Relaxed point defects in Ca3AlAs3 (Pnma)

Each is one defect in a periodic cell, named by the atoms that it adds and removes. Nearby atoms may have rearranged, and its site needn't be the most stable one. Unless it was free, the lattice is the bulk crystal's, which may come from another functional.

As in place of one Ca atom (Al12As37Ca35, charge -3), relaxed in r2SCAN:
84
Lattice="12.2342 0 0 0 12.5806 0 0 0 13.4183" pbc="T T T"
Ca 7.754 3.102 -0.001
Ca 4.31 5.198 0.024
Ca 7.864 7.36 0.005
Ca 4.252 9.384 0.031
Ca 1.01 1.082 1.257
Ca 0.877 5.235 1.458
Ca 0.846 9.426 1.463
As 11.062 3.142 1.577
As 10.999 7.342 1.556
As 11.092 11.566 1.589
As 3.102 3.19 1.734
As 3.107 7.315 1.731
As 2.915 11.511 1.925
As 6.626 5.256 2.014
As 6.601 9.428 2.014
As 6.731 1.122 2.217
Al 5.317 11.624 2.487
Al 5.358 3.134 2.706
Al 5.385 7.342 2.732
Ca 9.523 1.049 2.844
Ca 9.472 5.225 2.819
Ca 9.459 9.499 2.78
Ca 3.341 1.072 3.886
Ca 3.339 5.245 3.899
Ca 3.383 9.46 3.911
Al 11.547 3.161 4.019
Al 11.499 7.355 4.004
Al 11.578 11.545 4.012
As 0.519 5.276 4.748
As 0.521 1.078 4.807
As 0.534 9.415 4.753
As 9.269 3.18 5.021
As 9.233 7.352 4.99
As 9.278 11.533 5.011
As 4.913 11.557 5.13
Ca 6.962 1.082 5.243
As 4.864 3.175 5.2
As 4.892 7.341 5.186
Ca 6.962 9.472 5.23
Ca 6.961 5.241 5.272
Ca 10.396 1.064 6.719
Ca 10.429 5.267 6.706
Ca 10.415 9.443 6.713
Ca 1.809 3.148 6.757
Ca 1.805 7.35 6.756
Ca 1.802 11.553 6.753
Ca 5.29 11.558 8.038
Ca 5.295 7.363 8.128
As 7.418 1.134 8.178
Ca 5.277 3.182 8.165
As 7.408 5.297 8.222
As 7.443 9.397 8.18
As 3.007 5.233 8.44
As 2.999 9.465 8.432
As 2.966 1.062 8.466
As 11.68 3.184 8.674
As 11.753 7.336 8.744
As 11.658 11.511 8.674
Al 0.642 1.039 9.402
Al 0.751 5.198 9.456
Al 0.738 9.49 9.457
Ca 8.878 3.187 9.569
Ca 8.946 7.342 9.572
Ca 8.811 11.567 9.568
Al 6.844 1.124 10.633
Ca 2.75 7.346 10.572
Al 6.892 9.384 10.623
Al 6.843 5.278 10.66
Ca 2.797 2.97 10.817
Ca 2.842 11.652 10.829
As 5.782 11.517 10.931
As 5.642 3.234 11.326
As 5.591 7.351 11.384
As 0.923 1.036 11.792
As 9.052 1.081 11.762
As 9.09 5.27 11.77
As 9.081 9.439 11.779
As 1.249 5.22 11.893
As 1.207 9.442 11.891
Ca 11.3 3.187 12.033
Ca 11.397 7.334 12.02
Ca 11.263 11.493 12.059
As 4.488 12.136 13.187
Ca 7.503 11.649 13.344

As in place of one Al atom (Al11As37Ca36, charge +2), loosely relaxed in r2SCAN:
84
Lattice="12.2342 0 0 0 12.5806 0 0 0 13.4183" pbc="T T T"
Ca 4.397 1.048 0.013
Ca 7.929 3.146 0.015
Ca 4.328 5.248 0.008
Ca 7.928 7.34 0.013
Ca 4.327 9.428 0.008
Ca 7.928 11.531 0.016
Ca 0.824 5.248 1.435
Ca 0.822 9.437 1.434
Ca 0.805 1.048 1.535
As 10.975 7.339 1.539
As 3.097 3.123 1.646
As 10.979 3.135 1.558
As 10.976 11.541 1.559
As 3.099 11.551 1.646
As 3.109 7.338 1.663
As 6.628 1.049 2.021
As 6.615 5.238 2.006
As 6.614 9.446 2.009
Al 5.374 3.143 2.709
Al 5.379 7.34 2.714
Al 5.373 11.538 2.712
Ca 9.443 5.241 2.835
Ca 9.441 9.439 2.835
Ca 9.44 1.05 2.868
Ca 3.332 1.049 3.845
Ca 3.328 5.253 3.831
Ca 3.327 9.425 3.83
Al 11.491 3.154 4.003
Al 11.494 7.339 3.974
Al 11.49 11.526 4.004
As 0.501 1.049 4.723
As 0.498 5.248 4.71
As 0.498 9.428 4.71
As 9.222 3.153 5.039
As 9.21 7.339 4.993
As 9.223 11.523 5.042
As 4.829 3.148 5.163
As 4.844 7.338 5.159
As 4.823 11.53 5.169
Ca 6.92 1.048 5.288
Ca 6.928 5.249 5.26
Ca 6.924 9.432 5.263
Ca 1.808 3.202 6.628
Ca 1.818 11.473 6.626
Ca 10.398 1.051 6.669
Ca 10.383 5.29 6.664
Ca 1.822 7.339 6.687
Ca 10.386 9.388 6.662
Ca 5.333 3.222 8.124
Ca 5.314 7.337 8.124
Ca 5.334 11.454 8.132
As 7.407 5.258 8.25
As 7.316 1.051 8.255
As 7.405 9.424 8.25
As 2.969 1.048 8.367
As 3.005 5.236 8.385
As 3.011 9.441 8.389
As 11.73 3.12 8.717
As 11.739 7.34 8.698
As 11.741 11.56 8.715
Al 0.762 5.257 9.45
Al 0.767 9.414 9.449
As 0.808 1.044 9.469
Ca 8.869 3.133 9.575
Ca 8.922 7.339 9.578
Ca 8.874 11.544 9.567
Ca 2.84 3.208 10.587
Ca 2.811 7.336 10.59
Ca 2.838 11.47 10.589
Al 6.844 1.048 10.7
Al 6.862 5.253 10.699
Al 6.864 9.425 10.698
As 5.63 3.15 11.414
As 5.626 7.339 11.417
As 5.631 11.528 11.412
As 9.133 1.048 11.729
As 9.129 5.241 11.74
As 9.13 9.44 11.74
As 1.293 1.052 11.862
As 1.256 5.231 11.878
As 1.255 9.447 11.879
Ca 11.363 3.182 12.043
Ca 11.405 7.337 12.011
Ca 11.361 11.494 12.042

Ca in place of one As atom (Al12As35Ca37, charge +1), relaxed in r2SCAN:
84
Lattice="12.2342 0 0 0 12.5806 0 0 0 13.4183" pbc="T T T"
Ca 7.917 3.142 0.026
Ca 4.301 5.252 0.01
Ca 4.299 9.421 0.009
Ca 7.913 11.532 0.028
Ca 7.941 7.337 0.061
Ca 0.813 1.047 1.331
Ca 0.81 5.238 1.439
Ca 0.806 9.438 1.439
As 10.978 3.127 1.548
As 10.974 11.545 1.549
As 10.956 7.336 1.563
As 3.106 3.149 1.679
As 3.099 7.337 1.705
As 3.104 11.521 1.678
As 6.589 1.046 2.043
As 6.6 5.23 2.069
As 6.597 9.45 2.058
Al 5.364 3.136 2.741
Al 5.362 7.339 2.743
Al 5.361 11.536 2.74
Ca 9.438 1.047 2.854
Ca 9.45 5.223 2.866
Ca 9.447 9.449 2.866
Ca 3.29 1.045 3.731
Ca 3.315 5.241 3.874
Ca 3.309 9.432 3.875
Al 11.498 3.136 3.997
Al 11.462 7.337 3.999
Al 11.497 11.538 3.999
As 0.549 1.048 4.723
As 0.468 5.258 4.698
As 0.466 9.415 4.7
As 9.197 7.335 5.024
As 9.231 3.124 5.055
As 9.23 11.547 5.057
As 4.846 7.339 5.194
Ca 6.999 1.049 5.295
As 4.771 3.104 5.274
Ca 6.945 5.251 5.266
Ca 6.945 9.431 5.273
As 4.764 11.566 5.279
Ca 10.531 1.045 6.703
Ca 1.546 3.307 6.694
Ca 1.793 7.336 6.695
Ca 1.535 11.366 6.689
Ca 10.384 5.258 6.754
Ca 10.382 9.41 6.757
Ca 3.958 1.049 7.208
Ca 5.308 7.341 8.161
As 7.023 1.053 8.279
Ca 5.438 3.568 8.308
As 7.526 5.36 8.288
As 7.519 9.318 8.292
Ca 5.443 11.115 8.308
As 2.976 5.247 8.38
As 2.974 9.444 8.381
As 11.76 7.33 8.696
As 11.671 3.199 8.756
As 11.647 11.457 8.759
Al 0.843 1.036 9.104
Al 0.69 5.266 9.452
Al 0.68 9.404 9.455
Ca 8.85 3.098 9.565
Ca 8.842 11.577 9.566
Ca 9.041 7.342 9.685
Ca 2.76 3.168 10.521
Ca 2.753 11.498 10.532
Ca 2.783 7.337 10.576
Al 6.736 1.05 10.738
Al 6.922 5.286 10.77
Al 6.918 9.388 10.772
As 5.597 3.205 11.439
As 5.621 7.335 11.441
As 5.593 11.473 11.432
As 1.302 1.045 11.71
As 9.053 1.048 11.714
As 9.15 5.231 11.813
As 9.147 9.448 11.816
Ca 11.421 3.12 11.938
As 1.273 5.234 11.887
As 1.265 9.437 11.89
Ca 11.417 11.548 11.938
Ca 11.453 7.331 12.06
Ca 4.274 1.047 13.377

Ca in place of one As atom (Al12As35Ca37, charge +5), relaxed in r2SCAN:
84
Lattice="12.2342 0 0 0 12.5806 0 0 0 13.4183" pbc="T T T"
Ca 4.376 1.047 0.001
Ca 7.907 3.143 0.014
Ca 4.336 5.275 0.013
Ca 4.339 9.396 0.014
Ca 7.907 11.534 0.014
Ca 7.939 7.338 0.068
Ca 0.837 1.046 1.416
Ca 0.822 5.269 1.463
As 10.936 7.337 1.549
Ca 0.822 9.406 1.462
As 11.006 3.121 1.593
As 3.114 3.151 1.632
As 3.117 11.521 1.63
As 11.008 11.551 1.593
As 3.115 7.336 1.682
As 6.617 1.047 2.039
As 6.606 5.225 2.062
As 6.606 9.45 2.062
Al 5.367 3.147 2.673
Al 5.373 7.338 2.748
Al 5.368 11.529 2.677
Ca 9.452 1.046 2.848
Ca 9.44 5.22 2.845
Ca 9.439 9.457 2.844
Ca 3.328 1.047 3.663
Ca 3.332 5.265 3.815
Ca 3.332 9.409 3.815
Al 11.507 3.148 4.01
Al 11.431 7.338 3.963
Al 11.507 11.526 4.01
As 0.472 5.297 4.671
As 0.472 9.376 4.669
As 0.632 1.046 4.79
As 9.183 7.339 4.999
As 9.252 3.126 5.065
As 9.251 11.544 5.067
Ca 7.07 1.046 5.241
As 4.789 3.125 5.232
As 4.832 7.335 5.208
As 4.779 11.546 5.238
Ca 6.957 5.267 5.252
Ca 6.953 9.412 5.252
Ca 1.571 3.434 6.513
Ca 1.577 11.233 6.512
Ca 10.554 1.044 6.637
Ca 10.358 5.3 6.716
Ca 1.836 7.339 6.678
Ca 10.363 9.375 6.715
Ca 4.164 1.049 6.954
Ca 5.377 7.337 8.152
As 6.887 1.049 8.258
Ca 5.48 3.628 8.301
As 7.564 5.371 8.275
As 7.563 9.309 8.274
Ca 5.478 11.051 8.303
As 2.95 5.126 8.401
As 2.953 9.546 8.406
As 11.737 3.144 8.662
As 11.8 7.336 8.69
As 11.736 11.528 8.66
Ca 8.87 3.116 9.517
Al 0.678 5.254 9.509
Al 0.679 9.417 9.507
Ca 8.871 11.557 9.523
Ca 9.066 7.339 9.684
Al 12.172 1.044 9.818
Ca 2.791 7.336 10.584
Al 6.758 1.048 10.719
Ca 2.698 3.231 10.698
Ca 2.698 11.436 10.708
Al 6.926 5.291 10.75
Al 6.925 9.382 10.75
As 5.596 3.185 11.403
As 5.629 7.336 11.414
As 5.597 11.491 11.401
As 9.149 1.05 11.624
As 1.216 1.047 11.819
As 9.142 5.225 11.797
As 9.142 9.452 11.799
As 1.237 5.278 11.919
As 1.232 9.391 11.92
Ca 11.345 3.249 12.134
Ca 11.404 7.332 12.091
Ca 11.346 11.42 12.137

Ca in place of one As atom (Al12As35Ca37, charge -1), relaxed in r2SCAN:
84
Lattice="12.2342 0 0 0 12.5806 0 0 0 13.4183" pbc="T T T"
Ca 7.946 7.344 0.016
Ca 0.845 1.043 1.263
Ca 0.804 5.253 1.453
Ca 0.789 9.436 1.458
As 11.044 3.136 1.589
As 3.153 3.158 1.635
As 10.958 7.338 1.564
As 3.144 11.539 1.639
As 11.005 11.53 1.567
As 3.102 7.337 1.67
As 6.641 1.047 1.988
As 6.685 5.336 1.972
As 6.66 9.353 1.962
Al 5.511 3.322 2.645
Al 5.493 11.376 2.642
Al 5.347 7.34 2.721
Ca 9.525 1.055 2.878
Ca 9.511 5.192 2.891
Ca 9.483 9.475 2.885
Ca 4.012 1.071 3.405
Ca 3.269 9.455 3.85
Ca 3.268 5.221 3.859
Al 11.497 7.346 4.023
Al 11.525 11.61 4.134
Al 11.584 3.068 4.16
As 0.466 5.321 4.736
As 0.468 9.382 4.732
Ca 1.489 0.982 4.831
As 9.172 3.157 5.048
As 9.199 7.342 5.032
As 9.144 11.509 5.039
As 4.865 3.159 5.113
As 4.829 11.537 5.118
As 4.802 7.338 5.158
Ca 7.007 1.052 5.342
Ca 6.935 5.278 5.287
Ca 6.912 9.413 5.289
Ca 10.635 1.034 6.496
Ca 10.368 5.248 6.712
Ca 1.748 7.336 6.706
Ca 10.364 9.434 6.707
Ca 1.648 3.463 6.826
Ca 1.669 11.193 6.874
Ca 5.236 3.154 8.103
Ca 5.241 11.526 8.111
As 2.868 1.041 8.151
Ca 5.258 7.332 8.16
As 7.268 1.05 8.275
As 7.33 5.246 8.261
As 7.323 9.433 8.259
As 2.986 5.3 8.484
As 2.994 9.357 8.502
As 11.679 7.338 8.736
As 11.666 3.19 8.756
As 11.663 11.481 8.764
Al 0.671 1.044 9.31
Ca 8.853 3.123 9.521
Al 0.669 5.277 9.5
Al 0.672 9.389 9.508
Ca 8.849 11.555 9.523
Ca 8.861 7.341 9.569
Ca 2.73 3.138 10.532
Ca 2.732 11.536 10.545
Al 6.789 1.049 10.705
Al 6.821 5.242 10.712
Ca 2.776 7.328 10.664
Al 6.822 9.441 10.715
As 5.563 3.162 11.391
As 5.616 7.341 11.431
As 5.574 11.524 11.404
As 9.073 1.05 11.721
As 9.095 5.235 11.728
As 9.097 9.443 11.718
As 1.206 1.048 11.77
As 1.224 5.225 11.911
As 1.232 9.441 11.917
Ca 11.345 3.151 12.017
Ca 11.375 7.336 12.032
Ca 11.348 11.517 12.01
Ca 4.378 1.05 13.31
Ca 7.9 3.149 13.404
Ca 4.33 5.262 13.393
Ca 4.32 9.417 13.399
Ca 7.914 11.53 13.41

Ca in place of one As atom (Al12As35Ca37, charge -3), relaxed in r2SCAN:
84
Lattice="12.2342 0 0 0 12.5806 0 0 0 13.4183" pbc="T T T"
Ca 7.949 7.346 0.023
Ca 0.78 1.053 1.384
Ca 0.81 5.242 1.45
As 10.985 3.165 1.511
Ca 0.799 9.447 1.472
As 10.976 11.512 1.535
As 3.169 3.187 1.619
As 10.975 7.34 1.576
As 3.15 11.528 1.647
As 3.124 7.341 1.685
As 6.637 1.055 1.965
As 6.727 5.366 1.989
As 6.692 9.345 1.988
Al 5.556 3.337 2.603
Al 5.53 11.379 2.625
Al 5.375 7.342 2.727
Ca 9.517 1.051 2.839
Ca 9.566 5.177 2.93
Ca 9.53 9.489 2.923
Ca 4.041 1.087 3.347
Ca 3.284 5.21 3.869
Ca 3.29 9.469 3.869
Al 11.535 7.341 4.04
Al 11.707 2.907 4.081
Al 11.625 11.733 4.139
As 0.471 5.288 4.713
As 0.486 9.387 4.718
Ca 1.682 0.95 5.007
As 9.254 3.118 5.034
As 9.205 11.539 5.045
As 4.919 3.154 5.085
As 9.224 7.345 5.056
As 4.857 11.564 5.103
As 4.833 7.342 5.164
Ca 7.047 1.054 5.349
Ca 6.974 5.27 5.279
Ca 6.941 9.436 5.288
Ca 10.715 1.034 6.509
Ca 10.415 5.214 6.692
Ca 1.726 7.331 6.694
Ca 10.398 9.455 6.7
Ca 1.576 3.464 6.872
Ca 1.556 11.179 6.919
Ca 5.208 3.155 8.093
Ca 5.2 11.526 8.105
As 2.847 1.035 8.175
Ca 5.239 7.333 8.155
As 7.217 1.048 8.288
As 7.303 5.24 8.254
As 7.293 9.436 8.264
As 2.976 5.299 8.483
As 2.97 9.353 8.503
As 11.674 7.334 8.736
As 11.646 3.197 8.831
As 11.637 11.461 8.839
Al 0.638 1.042 9.334
Ca 8.819 3.113 9.521
Al 0.656 5.289 9.506
Ca 8.847 7.34 9.543
Al 0.648 9.372 9.53
Ca 8.814 11.562 9.526
Ca 2.712 3.132 10.544
Ca 2.717 11.531 10.561
Al 6.74 1.053 10.722
Al 6.802 5.249 10.715
Ca 2.781 7.329 10.675
Al 6.802 9.431 10.731
As 5.556 3.175 11.389
As 5.615 7.339 11.439
As 5.557 11.51 11.403
As 9.04 1.048 11.713
As 9.086 5.25 11.698
As 9.086 9.434 11.703
As 1.209 1.043 11.809
As 1.221 5.238 11.914
As 1.228 9.427 11.933
Ca 11.34 3.145 11.992
Ca 11.358 7.334 12.037
Ca 11.339 11.519 12.014
Ca 4.37 1.058 13.3
Ca 7.913 3.166 13.413
Ca 4.376 5.272 13.401
Ca 4.356 9.418 13.413
Ca 7.903 11.517 13.417

Ca in place of one As atom (Al12As35Ca37, charge +2, atomic moments summing to 0.3 μB), loosely relaxed in r2SCAN:
84
Lattice="12.2342 0 0 0 12.5806 0 0 0 13.4183" pbc="T T T"
Ca 7.917 3.144 0.027
Ca 4.307 5.256 0.014
Ca 4.305 9.415 0.014
Ca 7.914 11.532 0.026
Ca 7.943 7.337 0.061
Ca 0.812 1.049 1.333
Ca 0.804 5.242 1.437
Ca 0.802 9.435 1.438
As 10.974 3.127 1.545
As 10.972 11.546 1.544
As 10.948 7.337 1.562
As 3.099 3.151 1.675
As 3.096 7.335 1.702
As 3.1 11.521 1.674
As 6.584 1.046 2.045
As 6.592 5.224 2.076
As 6.591 9.452 2.071
Al 5.351 3.134 2.728
Al 5.351 11.539 2.728
Ca 9.434 1.047 2.846
Al 5.354 7.337 2.751
Ca 9.443 5.222 2.859
Ca 9.442 9.452 2.859
Ca 3.283 1.046 3.724
Ca 3.309 5.244 3.868
Ca 3.307 9.429 3.866
Al 11.493 3.134 3.985
Al 11.452 7.337 3.991
Al 11.493 11.542 3.984
As 0.549 1.048 4.742
As 0.464 5.26 4.698
As 0.462 9.414 4.695
As 9.194 7.336 5.022
As 9.233 3.124 5.055
As 9.232 11.546 5.055
As 4.838 7.338 5.204
Ca 7.013 1.048 5.29
As 4.774 3.106 5.272
Ca 6.948 5.254 5.269
Ca 6.948 9.423 5.271
As 4.768 11.562 5.277
Ca 10.512 1.044 6.697
Ca 1.548 3.328 6.674
Ca 10.37 5.265 6.749
Ca 1.803 7.34 6.69
Ca 10.37 9.405 6.749
Ca 1.529 11.347 6.667
Ca 4.015 1.047 7.177
Ca 5.332 7.339 8.163
As 7.003 1.05 8.276
Ca 5.443 3.574 8.32
As 7.533 5.356 8.291
As 7.532 9.32 8.291
Ca 5.459 11.104 8.318
As 2.973 5.234 8.378
As 2.973 9.469 8.38
As 11.679 3.172 8.744
As 11.768 7.334 8.697
As 11.659 11.485 8.747
Al 0.865 1.032 9.16
Al 0.689 5.253 9.46
Al 0.684 9.418 9.462
Ca 8.849 3.094 9.56
Ca 8.843 11.581 9.563
Ca 9.044 7.338 9.687
Ca 2.772 3.178 10.546
Ca 2.779 7.336 10.58
Ca 2.76 11.487 10.57
Al 6.734 1.051 10.738
Al 6.926 5.286 10.773
Al 6.924 9.387 10.774
As 5.6 3.207 11.442
As 5.623 7.337 11.437
As 5.596 11.472 11.431
As 1.309 1.047 11.724
As 9.047 1.048 11.708
As 9.153 5.227 11.81
As 9.152 9.45 11.812
Ca 11.411 3.115 11.947
As 1.263 5.233 11.888
As 1.257 9.433 11.892
Ca 11.41 11.553 11.948
Ca 11.442 7.33 12.069
Ca 4.277 1.049 13.381

Ca in place of one Al atom (Al11As36Ca37, charge -1), relaxed in r2SCAN:
84
Lattice="12.2342 0 0 0 12.5806 0 0 0 13.4183" pbc="T T T"
Ca 4.238 1.048 0.019
Ca 7.915 7.339 0.003
Ca 0.844 5.253 1.432
Ca 0.845 9.429 1.432
Ca 0.847 1.05 1.524
As 10.983 7.339 1.524
As 10.993 3.15 1.573
As 10.992 11.528 1.573
As 3.126 3.163 1.721
As 3.125 7.338 1.68
As 3.127 11.512 1.721
As 6.629 1.049 1.987
As 6.627 5.245 1.983
As 6.626 9.433 1.982
Al 5.396 3.152 2.719
Al 5.393 7.339 2.71
Al 5.396 11.527 2.719
Ca 9.453 1.049 2.846
Ca 9.444 5.241 2.824
Ca 9.444 9.437 2.824
Ca 3.346 1.048 3.898
Ca 3.342 5.248 3.869
Ca 3.342 9.43 3.868
Al 11.494 3.154 4.014
Al 11.503 7.34 3.962
Al 11.495 11.524 4.014
As 0.494 1.048 4.74
As 0.508 5.256 4.689
As 0.51 9.421 4.689
As 9.206 3.156 5.001
As 9.201 7.338 4.959
As 9.206 11.52 5
As 4.88 3.151 5.158
As 4.873 7.337 5.155
As 4.882 11.523 5.158
Ca 6.941 1.049 5.27
Ca 6.944 5.243 5.29
Ca 6.945 9.435 5.288
Ca 10.36 1.047 6.677
Ca 1.818 3.157 6.732
Ca 10.4 5.304 6.678
Ca 1.794 7.339 6.732
Ca 10.4 9.373 6.678
Ca 1.818 11.523 6.731
Ca 5.311 3.111 8.128
Ca 5.275 7.339 8.135
Ca 5.312 11.568 8.127
As 7.456 1.051 8.245
As 7.358 5.261 8.264
As 7.358 9.42 8.263
As 3.111 1.049 8.354
As 3.019 5.247 8.399
As 3.018 9.433 8.399
As 11.605 3.408 8.519
As 11.601 11.271 8.522
As 11.738 7.34 8.728
Al 0.714 5.257 9.4
Al 0.713 9.423 9.4
Ca 0.435 1.048 9.462
Ca 8.933 3.196 9.553
Ca 8.909 7.339 9.574
Ca 8.932 11.482 9.554
Ca 2.796 3.1 10.554
Ca 2.782 7.339 10.552
Ca 2.798 11.579 10.556
Al 6.901 1.049 10.679
Al 6.847 5.24 10.705
Al 6.847 9.436 10.705
As 5.629 3.128 11.417
As 5.607 7.339 11.428
As 5.632 11.55 11.416
As 9.194 1.05 11.714
As 9.119 5.247 11.76
As 9.119 9.433 11.76
As 1.279 5.237 11.861
As 1.28 9.441 11.861
Ca 11.433 7.337 11.976
As 1.358 1.05 12.098
Ca 11.447 3.167 12.092
Ca 11.447 11.506 12.093
Ca 7.918 3.135 13.408
Ca 4.305 5.236 13.412
Ca 4.305 9.442 13.411
Ca 7.918 11.545 13.409
